Relaxed point defects in Cd2Ru3O8 (C2/m)

Each is one defect in a periodic cell, named by the atoms that it adds and removes. Nearby atoms may have rearranged, and its site needn't be the most stable one. Unless it was free, the lattice is the bulk crystal's, which may come from another functional.

One O vacancy (Cd16O63Ru24), relaxed in r2SCAN:
103
Lattice="2.2684 2.9911 9.6765 5.5442 -8.9732 0.1388 22.176 -11.9648 0.5554" pbc="T T T"
Ru 11.064 -5.984 0.387
O 4.223 -4.34 0.604
Ru 22.142 -11.965 0.745
O 9.727 -10.653 0.741
O 9.615 -7.315 0.778
Cd 2.194 -2.998 0.773
O 15.189 -13.605 0.928
O 15.299 -10.297 0.885
Cd 7.709 -5.976 0.945
O 20.826 -16.608 1.025
O 20.704 -13.287 1.06
Cd 13.267 -8.958 1.069
O 26.267 -19.611 1.201
Cd 18.76 -11.974 1.227
O 6.029 -2.994 2.033
O 5.921 -6.019 2.203
O 11.41 -8.969 2.327
O 17.12 -8.959 2.308
O 11.718 -5.994 2.337
O 16.993 -11.97 2.513
Ru 4.7 -4.481 2.547
Ru 4.675 -1.534 2.543
O 22.533 -14.918 2.588
Ru 10.285 -7.449 2.638
Ru 10.299 -4.519 2.649
Ru 15.782 -10.428 2.83
Ru 15.782 -7.479 2.824
Ru 21.413 -13.377 2.879
Ru 21.418 -10.556 2.881
O 3.27 -3.024 2.853
O 9.045 -8.986 2.953
O 14.636 -11.954 3.111
O 14.362 -8.951 3.131
O 8.953 -5.98 3.165
O 20.19 -14.958 3.303
O 25.727 -17.942 3.412
O 20.067 -11.963 3.407
Cd 7.293 -2.984 4.232
Cd 12.802 -5.996 4.413
O 5.367 -4.336 4.404
O 5.362 -1.644 4.394
Cd 18.38 -8.96 4.509
Cd 23.873 -11.972 4.649
O 10.786 -7.322 4.579
O 10.783 -4.659 4.591
O 16.448 -10.31 4.685
O 16.462 -7.624 4.679
O 21.928 -13.267 4.825
O 21.918 -10.658 4.829
Ru 3.931 -2.992 4.796
Ru 15.02 -8.968 5.076
Ru 9.423 -5.988 5.167
Ru 20.536 -11.964 5.419
O 7.994 -7.336 5.563
O 8.011 -4.635 5.568
O 13.665 -10.306 5.651
O 13.638 -7.651 5.655
O 19.078 -13.296 5.826
O 19.094 -10.625 5.826
Cd 11.631 -8.965 5.833
O 24.751 -16.283 5.93
O 24.732 -13.623 5.923
Cd 17.152 -11.974 6.008
Cd 22.727 -14.933 6.097
Cd 28.248 -17.965 6.281
O 4.255 0.009 6.984
O 15.484 -8.972 7.078
O 10.089 -5.989 7.115
O 9.817 -3.004 7.149
O 15.341 -5.976 7.231
O 26.572 -14.947 7.353
O 21.184 -11.967 7.363
O 20.904 -8.98 7.4
Ru 8.66 -7.444 7.429
Ru 8.663 -4.529 7.43
Ru 14.148 -10.44 7.593
Ru 14.14 -7.507 7.593
Ru 19.754 -13.43 7.677
Ru 19.755 -10.503 7.676
O 7.458 -2.989 7.746
Ru 25.233 -16.417 7.868
Ru 25.227 -13.486 7.867
O 12.719 -8.976 7.902
O 7.323 -5.984 7.904
O 13.007 -5.987 7.895
O 18.544 -8.968 8.01
O 23.803 -14.957 8.177
O 18.416 -11.963 8.203
O 24.095 -11.969 8.189
Cd 5.654 -2.981 8.985
Cd 11.171 -5.997 9.181
Cd 16.749 -8.954 9.274
O 9.275 -1.332 9.306
O 3.609 1.675 9.253
Cd 22.251 -11.98 9.447
O 9.137 -4.666 9.394
O 14.818 -7.628 9.451
O 14.705 -4.321 9.485
O 20.242 -10.643 9.626
O 20.355 -7.319 9.587
O 25.911 -13.621 9.72
Ru 13.384 -8.976 9.847
Ru 24.466 -14.95 10.125
